Relaxed structures from a DFT study of H2 adsorbed on Si-terminated tetragonal MoSi2(112) precovered with 9.7 H per nm²

They can include metastable forms and reference structures, such as a clean host or a free molecule. Learned potentials proposed many of the starting structures, and made any amorphous part.

A slab (H14Mo24Si60), relaxed in rev-vdW-DF2 with the first 48 atoms held:
98
Lattice="12.8556 0 0 -3.222 9.6417 0 0 0 25" pbc="T T F"
Si 3.178 3.18 6
Si 9.606 3.18 6
Si -0.039 6.394 6
Si 6.389 6.394 6
Si 3.172 9.608 6
Si 9.6 9.608 6
Si 5.609 2.397 6.673
Si 12.036 2.397 6.673
Si 2.392 5.611 6.673
Si 8.82 5.611 6.673
Si -0.825 8.825 6.673
Si 5.603 8.825 6.673
Mo 1.581 1.583 7.321
Mo 8.009 1.583 7.321
Mo 4.793 4.797 7.321
Mo 11.22 4.797 7.321
Mo 1.576 8.011 7.321
Mo 8.004 8.011 7.321
Si 3.982 0.769 7.968
Si 10.41 0.769 7.968
Si 0.765 3.983 7.968
Si 7.193 3.983 7.968
Si 3.977 7.197 7.968
Si 10.404 7.197 7.968
Si 3.196 3.199 8.641
Si 9.624 3.199 8.641
Si -0.02 6.413 8.641
Si 6.407 6.413 8.641
Si 3.191 9.627 8.641
Si 9.619 9.627 8.641
Mo 5.597 2.385 9.289
Mo 12.024 2.385 9.289
Mo 2.38 5.599 9.289
Mo 8.808 5.599 9.289
Mo -0.836 8.813 9.289
Mo 5.591 8.813 9.289
Si 1.57 1.571 9.937
Si 7.997 1.571 9.937
Si 4.781 4.785 9.937
Si 11.209 4.785 9.937
Si 1.564 7.999 9.937
Si 7.992 7.999 9.937
Si 4 0.787 10.609
Si 10.428 0.787 10.609
Si 0.784 4.001 10.609
Si 7.212 4.001 10.609
Si 3.995 7.215 10.609
Si 10.423 7.215 10.609
Mo 3.19 3.189 11.284
Mo 9.618 3.189 11.284
Mo -0.026 6.403 11.284
Mo 6.402 6.403 11.284
Mo 3.185 9.617 11.284
Mo 9.613 9.617 11.283
Si 5.609 2.4 11.883
Si 12.037 2.399 11.883
Si 2.393 5.613 11.883
Si 8.82 5.613 11.883
Si -0.824 8.827 11.883
Si 5.604 8.827 11.883
Si 1.602 1.577 12.738
Si 8.029 1.577 12.739
Si 4.813 4.791 12.74
Si 11.241 4.791 12.739
Si 1.596 8.005 12.739
Si 8.024 8.005 12.74
Mo 4.013 0.799 13.208
Mo 10.441 0.799 13.208
Mo 0.797 4.013 13.208
Mo 7.224 4.013 13.208
Mo 4.008 7.227 13.208
Mo 10.436 7.227 13.207
Si -3.2 9.575 13.849
Si 3.232 3.148 13.852
Si 9.66 3.148 13.852
Si 0.016 6.362 13.852
Si 6.444 6.363 13.853
Si 3.227 9.576 13.851
Si -0.534 2.213 14.501
Si 5.893 2.215 14.5
Si 2.677 5.428 14.5
Si 9.104 5.429 14.5
Si -0.543 8.644 14.5
Si 5.886 8.644 14.501
H 3.836 0.442 14.92
H 10.267 0.441 14.92
H 0.617 3.658 14.92
H 7.048 3.659 14.921
H 3.829 6.875 14.92
H 10.263 6.872 14.919
H -0.69 2.198 15.994
H 5.737 2.202 15.993
H 2.521 5.416 15.993
H 8.948 5.419 15.993
H -0.704 8.632 15.993
H 5.723 8.636 15.993
H 9.07 8.445 16.848
H 8.516 8.847 17.16

A slab (H14Mo24Si60), relaxed in rev-vdW-DF2 with the first 48 atoms held:
98
Lattice="12.8556 0 0 -3.222 9.6417 0 0 0 25" pbc="T T F"
Si 3.178 3.18 6
Si 9.606 3.18 6
Si -0.039 6.394 6
Si 6.389 6.394 6
Si 3.172 9.608 6
Si 9.6 9.608 6
Si 5.609 2.397 6.673
Si 12.036 2.397 6.673
Si 2.392 5.611 6.673
Si 8.82 5.611 6.673
Si -0.825 8.825 6.673
Si 5.603 8.825 6.673
Mo 1.581 1.583 7.321
Mo 8.009 1.583 7.321
Mo 4.793 4.797 7.321
Mo 11.22 4.797 7.321
Mo 1.576 8.011 7.321
Mo 8.004 8.011 7.321
Si 3.982 0.769 7.968
Si 10.41 0.769 7.968
Si 0.765 3.983 7.968
Si 7.193 3.983 7.968
Si 3.977 7.197 7.968
Si 10.404 7.197 7.968
Si 3.196 3.199 8.641
Si 9.624 3.199 8.641
Si -0.02 6.413 8.641
Si 6.407 6.413 8.641
Si 3.191 9.627 8.641
Si 9.619 9.627 8.641
Mo 5.597 2.385 9.289
Mo 12.024 2.385 9.289
Mo 2.38 5.599 9.289
Mo 8.808 5.599 9.289
Mo -0.836 8.813 9.289
Mo 5.591 8.813 9.289
Si 1.57 1.571 9.937
Si 7.997 1.571 9.937
Si 4.781 4.785 9.937
Si 11.209 4.785 9.937
Si 1.564 7.999 9.937
Si 7.992 7.999 9.937
Si 4 0.787 10.609
Si 10.428 0.787 10.609
Si 0.784 4.001 10.609
Si 7.212 4.001 10.609
Si 3.995 7.215 10.609
Si 10.423 7.215 10.609
Mo 3.19 3.189 11.284
Mo 9.618 3.189 11.284
Mo -0.026 6.402 11.284
Mo 6.401 6.403 11.284
Mo 3.185 9.617 11.284
Mo 9.613 9.617 11.283
Si 5.609 2.4 11.883
Si 12.037 2.399 11.883
Si 2.393 5.613 11.883
Si 8.82 5.613 11.883
Si -0.824 8.827 11.883
Si 5.604 8.827 11.883
Si 1.602 1.577 12.737
Si 8.029 1.577 12.739
Si 4.813 4.791 12.74
Si 11.241 4.79 12.739
Si 1.596 8.005 12.739
Si 8.024 8.005 12.74
Mo 4.013 0.799 13.208
Mo 10.441 0.799 13.208
Mo 0.796 4.013 13.208
Mo 7.224 4.013 13.208
Mo 4.008 7.227 13.207
Mo 10.436 7.227 13.207
Si -3.201 9.575 13.849
Si 3.232 3.147 13.852
Si 9.66 3.148 13.852
Si 0.016 6.362 13.852
Si 6.444 6.363 13.853
Si 3.227 9.576 13.851
Si -0.534 2.212 14.501
Si 5.893 2.215 14.5
Si 2.677 5.428 14.5
Si 9.104 5.428 14.499
Si -0.543 8.643 14.5
Si 5.884 8.645 14.501
H 3.836 0.442 14.92
H 10.27 0.439 14.919
H 0.616 3.658 14.92
H 7.048 3.659 14.921
H 3.827 6.875 14.92
H 10.261 6.873 14.919
H -0.689 2.197 15.994
H 5.736 2.202 15.993
H 2.521 5.415 15.993
H 8.949 5.418 15.993
H -0.703 8.632 15.993
H 5.719 8.638 15.992
H 8.989 8.422 16.813
H 8.456 8.825 17.159

A slab (H14Mo24Si60), relaxed in rev-vdW-DF2 with the first 48 atoms held:
98
Lattice="12.8556 0 0 -3.222 9.6417 0 0 0 25" pbc="T T F"
Si 3.178 3.18 6
Si 9.606 3.18 6
Si -0.039 6.394 6
Si 6.389 6.394 6
Si 3.172 9.608 6
Si 9.6 9.608 6
Si 5.609 2.397 6.673
Si 12.036 2.397 6.673
Si 2.392 5.611 6.673
Si 8.82 5.611 6.673
Si -0.825 8.825 6.673
Si 5.603 8.825 6.673
Mo 1.581 1.583 7.321
Mo 8.009 1.583 7.321
Mo 4.793 4.797 7.321
Mo 11.22 4.797 7.321
Mo 1.576 8.011 7.321
Mo 8.004 8.011 7.321
Si 3.982 0.769 7.968
Si 10.41 0.769 7.968
Si 0.765 3.983 7.968
Si 7.193 3.983 7.968
Si 3.977 7.197 7.968
Si 10.404 7.197 7.968
Si 3.196 3.199 8.641
Si 9.624 3.199 8.641
Si -0.02 6.413 8.641
Si 6.407 6.413 8.641
Si 3.191 9.627 8.641
Si 9.619 9.627 8.641
Mo 5.597 2.385 9.289
Mo 12.024 2.385 9.289
Mo 2.38 5.599 9.289
Mo 8.808 5.599 9.289
Mo -0.836 8.813 9.289
Mo 5.591 8.813 9.289
Si 1.57 1.571 9.937
Si 7.997 1.571 9.937
Si 4.781 4.785 9.937
Si 11.209 4.785 9.937
Si 1.564 7.999 9.937
Si 7.992 7.999 9.937
Si 4 0.787 10.609
Si 10.428 0.787 10.609
Si 0.784 4.001 10.609
Si 7.212 4.001 10.609
Si 3.995 7.215 10.609
Si 10.423 7.215 10.609
Mo 3.19 3.189 11.284
Mo 9.618 3.189 11.282
Mo -0.026 6.403 11.284
Mo 6.401 6.403 11.284
Mo 3.185 9.617 11.284
Mo 9.613 9.616 11.284
Si 5.609 2.399 11.883
Si 12.037 2.399 11.883
Si 2.393 5.613 11.883
Si 8.82 5.613 11.883
Si -0.824 8.827 11.883
Si 5.604 8.827 11.883
Si 1.601 1.577 12.739
Si 8.03 1.577 12.74
Si 4.813 4.791 12.739
Si 11.241 4.792 12.737
Si 1.596 8.005 12.74
Si 8.024 8.004 12.74
Mo 4.013 0.799 13.208
Mo 10.441 0.799 13.207
Mo 0.796 4.013 13.208
Mo 7.225 4.013 13.208
Mo 4.008 7.227 13.208
Mo 10.435 7.227 13.208
Si 9.661 3.147 13.848
Si 3.232 3.148 13.851
Si 0.016 6.362 13.852
Si 6.444 6.362 13.852
Si -3.2 9.577 13.852
Si 3.227 9.577 13.853
Si -0.539 2.216 14.5
Si 5.89 2.217 14.501
Si 2.676 5.429 14.5
Si 9.106 5.426 14.501
Si -0.54 8.643 14.501
Si 5.888 8.642 14.499
H 3.833 0.447 14.92
H 10.267 0.446 14.919
H 0.62 3.655 14.92
H 7.052 3.654 14.92
H 3.832 6.873 14.921
H 10.254 6.873 14.921
H -0.7 2.205 15.993
H 5.725 2.21 15.992
H 2.52 5.416 15.993
H 8.95 5.409 15.994
H -0.696 8.63 15.993
H 5.732 8.633 15.992
H 8.992 1.95 16.811
H 8.541 2.471 17.11

A slab (H14Mo24Si60), relaxed in rev-vdW-DF2 with the first 48 atoms held:
98
Lattice="12.8556 0 0 -3.222 9.6417 0 0 0 25" pbc="T T F"
Si 3.178 3.18 6
Si 9.606 3.18 6
Si -0.039 6.394 6
Si 6.389 6.394 6
Si 3.172 9.608 6
Si 9.6 9.608 6
Si 5.609 2.397 6.673
Si 12.036 2.397 6.673
Si 2.392 5.611 6.673
Si 8.82 5.611 6.673
Si -0.825 8.825 6.673
Si 5.603 8.825 6.673
Mo 1.581 1.583 7.321
Mo 8.009 1.583 7.321
Mo 4.793 4.797 7.321
Mo 11.22 4.797 7.321
Mo 1.576 8.011 7.321
Mo 8.004 8.011 7.321
Si 3.982 0.769 7.968
Si 10.41 0.769 7.968
Si 0.765 3.983 7.968
Si 7.193 3.983 7.968
Si 3.977 7.197 7.968
Si 10.404 7.197 7.968
Si 3.196 3.199 8.641
Si 9.624 3.199 8.641
Si -0.02 6.413 8.641
Si 6.407 6.413 8.641
Si 3.191 9.627 8.641
Si 9.619 9.627 8.641
Mo 5.597 2.385 9.289
Mo 12.024 2.385 9.289
Mo 2.38 5.599 9.289
Mo 8.808 5.599 9.289
Mo -0.836 8.813 9.289
Mo 5.591 8.813 9.289
Si 1.57 1.571 9.937
Si 7.997 1.571 9.937
Si 4.781 4.785 9.937
Si 11.209 4.785 9.937
Si 1.564 7.999 9.937
Si 7.992 7.999 9.937
Si 4 0.787 10.609
Si 10.428 0.787 10.609
Si 0.784 4.001 10.609
Si 7.212 4.001 10.609
Si 3.995 7.215 10.609
Si 10.423 7.215 10.609
Mo 3.19 3.189 11.284
Mo 9.618 3.189 11.284
Mo -0.026 6.403 11.284
Mo 6.401 6.403 11.284
Mo 3.185 9.617 11.284
Mo 9.613 9.617 11.283
Si 5.609 2.4 11.883
Si 12.037 2.399 11.883
Si 2.393 5.613 11.883
Si 8.82 5.613 11.883
Si -0.824 8.827 11.883
Si 5.604 8.827 11.883
Si 1.602 1.577 12.738
Si 8.029 1.577 12.739
Si 4.813 4.791 12.74
Si 11.241 4.79 12.739
Si 1.596 8.005 12.739
Si 8.024 8.005 12.74
Mo 4.013 0.799 13.208
Mo 10.441 0.799 13.208
Mo 0.796 4.013 13.208
Mo 7.224 4.013 13.208
Mo 4.008 7.227 13.208
Mo 10.436 7.227 13.207
Si -3.201 9.575 13.849
Si 3.232 3.147 13.852
Si 9.66 3.148 13.852
Si 0.016 6.362 13.852
Si 6.444 6.363 13.853
Si 3.227 9.576 13.851
Si -0.534 2.212 14.501
Si 5.893 2.215 14.5
Si 2.677 5.428 14.5
Si 9.104 5.428 14.499
Si -0.543 8.643 14.5
Si 5.885 8.645 14.501
H 3.836 0.442 14.92
H 10.269 0.44 14.92
H 0.616 3.658 14.92
H 7.048 3.659 14.921
H 3.828 6.875 14.92
H 10.264 6.871 14.919
H -0.689 2.196 15.994
H 5.736 2.202 15.993
H 2.521 5.415 15.993
H 8.949 5.418 15.993
H -0.703 8.632 15.993
H 5.72 8.638 15.993
H 9.02 8.398 16.817
H 8.486 8.784 17.182

A slab (H14Mo24Si60), relaxed in rev-vdW-DF2 with the first 48 atoms held:
98
Lattice="12.8556 0 0 -3.222 9.6417 0 0 0 25" pbc="T T F"
Si 3.178 3.18 6
Si 9.606 3.18 6
Si -0.039 6.394 6
Si 6.389 6.394 6
Si 3.172 9.608 6
Si 9.6 9.608 6
Si 5.609 2.397 6.673
Si 12.036 2.397 6.673
Si 2.392 5.611 6.673
Si 8.82 5.611 6.673
Si -0.825 8.825 6.673
Si 5.603 8.825 6.673
Mo 1.581 1.583 7.321
Mo 8.009 1.583 7.321
Mo 4.793 4.797 7.321
Mo 11.22 4.797 7.321
Mo 1.576 8.011 7.321
Mo 8.004 8.011 7.321
Si 3.982 0.769 7.968
Si 10.41 0.769 7.968
Si 0.765 3.983 7.968
Si 7.193 3.983 7.968
Si 3.977 7.197 7.968
Si 10.404 7.197 7.968
Si 3.196 3.199 8.641
Si 9.624 3.199 8.641
Si -0.02 6.413 8.641
Si 6.407 6.413 8.641
Si 3.191 9.627 8.641
Si 9.619 9.627 8.641
Mo 5.597 2.385 9.289
Mo 12.024 2.385 9.289
Mo 2.38 5.599 9.289
Mo 8.808 5.599 9.289
Mo -0.836 8.813 9.289
Mo 5.591 8.813 9.289
Si 1.57 1.571 9.937
Si 7.997 1.571 9.937
Si 4.781 4.785 9.937
Si 11.209 4.785 9.937
Si 1.564 7.999 9.937
Si 7.992 7.999 9.937
Si 4 0.787 10.609
Si 10.428 0.787 10.609
Si 0.784 4.001 10.609
Si 7.212 4.001 10.609
Si 3.995 7.215 10.609
Si 10.423 7.215 10.609
Mo 3.19 3.189 11.284
Mo 9.618 3.189 11.284
Mo -0.026 6.403 11.284
Mo 6.402 6.402 11.284
Mo 3.185 9.617 11.283
Mo 9.613 9.617 11.284
Si 5.609 2.399 11.883
Si 12.037 2.4 11.883
Si 2.393 5.613 11.883
Si 8.82 5.613 11.883
Si -0.824 8.827 11.884
Si 5.604 8.827 11.883
Si 1.602 1.577 12.739
Si 8.03 1.577 12.737
Si 4.813 4.79 12.739
Si 11.241 4.791 12.74
Si 1.597 8.005 12.74
Si 8.024 8.005 12.739
Mo 4.014 0.799 13.208
Mo 10.441 0.799 13.208
Mo 0.797 4.013 13.208
Mo 7.224 4.013 13.208
Mo 4.008 7.227 13.207
Mo 10.435 7.227 13.207
Si 3.228 9.575 13.849
Si 3.233 3.148 13.852
Si 9.66 3.147 13.852
Si 0.016 6.363 13.853
Si 6.444 6.362 13.851
Si -3.201 9.576 13.851
Si -0.535 2.215 14.5
Si 5.895 2.212 14.501
Si 2.676 5.428 14.499
Si 9.104 5.428 14.5
Si -0.543 8.645 14.501
Si 5.884 8.644 14.5
H 3.841 0.44 14.92
H 10.264 0.442 14.92
H 0.62 3.659 14.921
H 7.043 3.659 14.921
H 3.838 6.87 14.919
H 10.256 6.874 14.92
H -0.691 2.202 15.993
H 5.739 2.196 15.994
H 2.52 5.419 15.992
H 8.948 5.415 15.993
H -0.708 8.637 15.993
H 5.724 8.632 15.993
H 2.562 8.35 16.833
H 2.125 8.875 17.147
